Relaxed crystal structures

Cu9Al4 (P-43m), relaxed in r2SCAN:
{"group": "P-43m", "cell": {"a": 8.624}, "sites": [["Cu", "4e", 0.1052, 0.1052, 0.1052], ["Cu", "4e", 0.3308, 0.3308, 0.3308], ["Cu", "4e", 0.8255, 0.8255, 0.8255], ["Cu", "6f", 0.355, 0, 0], ["Cu", "6g", 0.1443, 0.5, 0.5], ["Cu", "12i", 0.1839, 0.1839, 0.5314], ["Al", "4e", 0.6208, 0.6208, 0.6208], ["Al", "12i", 0.3094, 0.3094, 0.0351]]}

Sc6Cu16Al7 (Fm-3m), relaxed in r2SCAN:
{"group": "Fm-3m", "cell": {"a": 11.899}, "sites": [["Sc", "24e", 0.212, 0, 0], ["Cu", "32f", 0.1714, 0.1714, 0.1714], ["Cu", "32f", 0.3795, 0.3795, 0.3795], ["Al", "4b", 0.5, 0.5, 0.5], ["Al", "24d", 0, 0.25, 0.25]]}

Tm6Cu16Al7 (Fm-3m), relaxed in r2SCAN:
{"group": "Fm-3m", "cell": {"a": 12.136}, "sites": [["Tm", "24e", 0.2123, 0, 0], ["Cu", "32f", 0.173, 0.173, 0.173], ["Cu", "32f", 0.3782, 0.3782, 0.3782], ["Al", "4b", 0.5, 0.5, 0.5], ["Al", "24d", 0, 0.25, 0.25]]}

Ca3Cu7Al2 (R-3m), relaxed in r2SCAN:
{"group": "R-3m", "cell": {"a": 5.282, "c": 24.607}, "sites": [["Ca", "3a", 0, 0, 0], ["Ca", "6c", 0, 0, 0.1416], ["Cu", "3b", 0, 0, 0.5], ["Al", "6c", 0, 0, 0.3314], ["Cu", "18h", 0.4971, 0.5029, 0.0814]]}

Ca3Cu7Al2 (C2/m), no spin, relaxed in r2SCAN:
{"group": "C2/m", "cell": {"a": 8.841, "b": 5.344, "c": 8.917, "beta": 108.62}, "sites": [["Ca", "2a", 0, 0, 0], ["Ca", "4i", 0.1425, 0, 0.4295], ["Cu", "2d", 0, 0.5, 0.5], ["Cu", "4i", 0.335, 0, -0.0034], ["Al", "4i", 0.5732, 0, 0.2412], ["Cu", "8j", 0.3262, 0.249, 0.239]]}

Ca6Cu16Al7 (Fm-3m), relaxed in r2SCAN:
{"group": "Fm-3m", "cell": {"a": 12.354}, "sites": [["Ca", "24e", 0.216, 0, 0], ["Cu", "32f", 0.1755, 0.1755, 0.1755], ["Cu", "32f", 0.376, 0.376, 0.376], ["Al", "4b", 0.5, 0.5, 0.5], ["Al", "24d", 0, 0.25, 0.25]]}

Nd6Cu16Al7 (Fm-3m), relaxed in r2SCAN:
{"group": "Fm-3m", "cell": {"a": 12.496}, "sites": [["Nd", "24e", 0.2166, 0, 0], ["Cu", "32f", 0.1762, 0.1762, 0.1762], ["Cu", "32f", 0.3758, 0.3758, 0.3758], ["Al", "4b", 0.5, 0.5, 0.5], ["Al", "24d", 0, 0.25, 0.25]]}

Y6Cu16Al7 (Fm-3m), relaxed in r2SCAN:
{"group": "Fm-3m", "cell": {"a": 12.266}, "sites": [["Y", "24e", 0.2139, 0, 0], ["Cu", "32f", 0.1743, 0.1743, 0.1743], ["Cu", "32f", 0.3773, 0.3773, 0.3773], ["Al", "4b", 0.5, 0.5, 0.5], ["Al", "24d", 0, 0.25, 0.25]]}

La2Cu8Al2H (P2), no spin, relaxed in r2SCAN:
{"group": "P2", "cell": {"a": 5.077, "b": 8.382, "c": 5.24, "beta": 117.71}, "sites": [["La", "1a", 0, 0, 0], ["La", "1a", 0, 0.4999, 0], ["Cu", "1b", 0, 0.2459, 0.5], ["Cu", "1b", 0, 0.7539, 0.5], ["Cu", "1c", 0.5, 0.2465, 0], ["Cu", "1c", 0.5, 0.7551, 0], ["Cu", "2e", 0.3119, 0.5014, 0.6289], ["Cu", "2e", 0.3308, 0.0005, 0.6609], ["Al", "1d", 0.5, 0.2473, 0.5], ["Al", "1d", 0.5, 0.7526, 0.5], ["H", "1c", 0.5, 0.4589, 0]]}

Sm6Cu16Al7 (Fm-3m), relaxed in r2SCAN:
{"group": "Fm-3m", "cell": {"a": 12.393}, "sites": [["Sm", "24e", 0.2159, 0, 0], ["Cu", "32f", 0.1753, 0.1753, 0.1753], ["Cu", "32f", 0.3767, 0.3767, 0.3767], ["Al", "4b", 0.5, 0.5, 0.5], ["Al", "24d", 0, 0.25, 0.25]]}

Dy6Cu16Al7 (Fm-3m), relaxed in r2SCAN:
{"group": "Fm-3m", "cell": {"a": 12.235}, "sites": [["Dy", "24e", 0.2141, 0, 0], ["Cu", "32f", 0.1739, 0.1739, 0.1739], ["Cu", "32f", 0.3776, 0.3776, 0.3776], ["Al", "4b", 0.5, 0.5, 0.5], ["Al", "24d", 0, 0.25, 0.25]]}

Sm6Cu16Al7 (R3m), relaxed in r2SCAN:
{"group": "R3m", "cell": {"a": 8.788, "c": 21.344}, "sites": [["Sm", "9b", 0.1383, -0.1383, 0.072], ["Sm", "9b", -0.1432, 0.1432, -0.0717], ["Cu", "3a", 0, 0, 0.177], ["Cu", "3a", 0, 0, -0.1753], ["Cu", "9b", 0.2337, -0.2337, -0.0576], ["Cu", "9b", -0.2336, 0.2336, 0.0592], ["Al", "3a", 0, 0, 0.3798], ["Cu", "3a", 0, 0, -0.3763], ["Cu", "9b", 0.5034, -0.5034, -0.1256], ["Cu", "9b", -0.5057, 0.5057, 0.1252], ["Al", "9b", -0.1673, 0.1673, 0.1674], ["Al", "9b", 0.1687, -0.1687, 0.3333], ["Cu", "3a", 0, 0, 0.5018]]}

Sm6Cu16Al7 (Cm), relaxed in r2SCAN:
{"group": "Cm", "cell": {"a": 15.191, "b": 8.797, "c": 8.717, "beta": 125}, "sites": [["Sm", "2a", 0, 0, 0], ["Sm", "2a", 0.4269, 0, 0.4267], ["Sm", "4b", 0.2117, 0.2157, 0.9942], ["Sm", "4b", 0.2131, 0.2124, 0.4357], ["Cu", "2a", 0.037, 0, 0.6874], ["Cu", "2a", 0.0385, 0, 0.3933], ["Cu", "2a", 0.2104, 0, 0.7126], ["Cu", "2a", 0.3891, 0, 0.7379], ["Cu", "2a", 0.5895, 0, 0.3421], ["Cu", "2a", 0.5893, 0, 0.8369], ["Cu", "2a", 0.8349, 0, 0.5912], ["Cu", "2a", 0.8356, 0, 0.0836], ["Cu", "4b", 0.0384, 0.3503, 0.0398], ["Cu", "4b", 0.0872, 0.2524, 0.5898], ["Cu", "4b", 0.3383, 0.2579, 0.8392], ["Cu", "4b", 0.3859, 0.3508, 0.3891], ["Al", "2a", 0.3885, 0, 0.0233], ["Al", "2a", 0.7115, 0, 0.7122], ["Al", "2a", 0.7123, 0, 0.2156], ["Al", "4b", 0.4622, 0.25, 0.7139], ["Al", "4b", 0.464, 0.2573, 0.2183]]}
